Relaxed surfaces of Rb2MgSiSe2Te2 (P-421m)

Miller indices refer to the conventional cell with roughly a = 8.5 Å, c = 6.9 Å. A slab's termination, or an adsorbate's site, needn't be the most stable one. Unless it was free, the lattice is the bulk crystal's, which may come from another functional.

A (110) slab (4 Mg, 8 Rb, 8 Se, 4 Si and 8 Te atoms), relaxed in r2SCAN+rVV10:
32
Lattice="6.8918 0 0 0 12.0472 0 0 0 27.9472" pbc="T T F"
Rb 4.863 5.966 8.282
Rb 2.294 11.934 8.294
Te 6.583 9.131 8.97
Se 3.236 3.036 9.119
Te 0.212 1.047 10.864
Si 1.799 3.03 10.92
Te 0.217 5.002 10.876
Mg 5.084 2.989 10.966
Mg 1.751 8.987 10.976
Si 5.063 9.07 11.025
Se 3.664 7.247 11.05
Se 3.613 10.835 11.111
Se 3.198 3.026 12.752
Te 6.691 9.042 12.97
Rb 1.764 0.005 13.964
Rb 5.106 0 13.992
Rb 1.764 6.029 13.983
Rb 5.106 6.023 13.955
Te 6.691 3.019 14.977
Se 3.198 9.05 15.195
Se 3.613 4.812 16.836
Se 3.664 1.223 16.897
Si 5.063 3.047 16.922
Mg 1.751 2.963 16.971
Mg 5.084 9.012 16.981
Si 1.799 9.054 17.027
Te 0.212 7.071 17.083
Te 0.217 11.025 17.071
Se 3.236 9.059 18.828
Te 6.583 3.108 18.977
Rb 2.294 5.911 19.653
Rb 4.863 11.99 19.665

A (100) slab (4 Mg, 8 Rb, 8 Se, 4 Si and 8 Te atoms), relaxed in r2SCAN+rVV10:
32
Lattice="6.8918 0 0 0 8.5187 0 0 0 31.4743" pbc="T T F"
Te 0.267 2.882 7.861
Se 3.218 5.616 8.139
Mg 5.089 4.215 9.256
Si 1.819 4.256 9.321
Rb 5.172 8.452 9.298
Rb 1.815 0.014 9.53
Se 3.239 2.947 10.603
Te 0.174 5.629 10.713
Te 6.695 1.39 12.222
Se 3.689 7.256 12.337
Si 5.102 0.007 13.635
Rb 1.791 4.264 13.573
Rb 5.102 4.27 13.573
Mg 1.829 0.01 13.65
Se 3.696 1.301 14.921
Te 6.698 7.12 15.027
Te 0.194 2.861 16.448
Se 3.196 5.56 16.554
Si 1.79 4.267 17.839
Mg 5.063 4.27 17.824
Rb 1.79 0.011 17.902
Rb 5.101 0.005 17.902
Se 3.202 2.996 19.137
Te 0.196 5.65 19.252
Te 6.717 1.37 20.761
Se 3.653 7.206 20.871
Rb 5.077 4.273 21.944
Rb 1.72 4.193 22.176
Mg 1.802 8.474 22.218
Si 5.073 8.515 22.153
Se 3.674 1.357 23.335
Te 6.625 7.142 23.613

A (110) slab (6 Mg, 12 Rb, 12 Se, 6 Si and 12 Te atoms), relaxed in r2SCAN+rVV10 with the first 20 atoms held:
48
Lattice="6.8918 0 0 0 12.0472 0 0 0 33.9708" pbc="T T F"
Rb 1.789 0 13.974
Rb 5.102 0 13.974
Rb 1.789 6.024 13.974
Rb 5.102 6.024 13.974
Te 6.706 3.012 15.008
Se 3.197 9.035 15.167
Se 3.695 1.194 16.985
Mg 1.832 3.012 16.985
Si 5.109 3.012 16.985
Se 3.695 4.83 16.985
Te 0.185 7.058 16.985
Si 1.782 9.035 16.985
Mg 5.059 9.035 16.985
Te 0.185 11.013 16.985
Se 3.197 9.035 18.804
Te 6.706 3.012 18.963
Rb 1.789 0 19.997
Rb 5.102 0 19.997
Rb 1.789 6.024 19.997
Rb 5.102 6.024 19.997
Rb 4.875 5.958 8.284
Rb 2.29 11.939 8.292
Te 6.588 9.127 8.96
Se 3.244 3.033 9.133
Te 0.222 1.045 10.876
Si 1.806 3.029 10.933
Te 0.226 5.002 10.886
Mg 5.096 2.989 10.978
Se 3.67 7.242 11.046
Mg 1.755 8.981 10.968
Si 5.069 9.066 11.016
Se 3.617 10.83 11.099
Se 3.209 3.024 12.765
Te 6.695 9.039 12.961
Te 6.695 9.039 21.01
Se 3.209 3.024 21.205
Se 3.67 7.242 22.925
Se 3.617 10.83 22.871
Si 1.806 3.029 23.037
Mg 5.096 2.989 22.993
Mg 1.755 8.981 23.003
Si 5.069 9.066 22.955
Te 0.222 1.045 23.095
Te 0.226 5.002 23.084
Se 3.244 3.033 24.838
Te 6.588 9.127 25.01
Rb 4.875 5.958 25.686
Rb 2.29 11.939 25.679
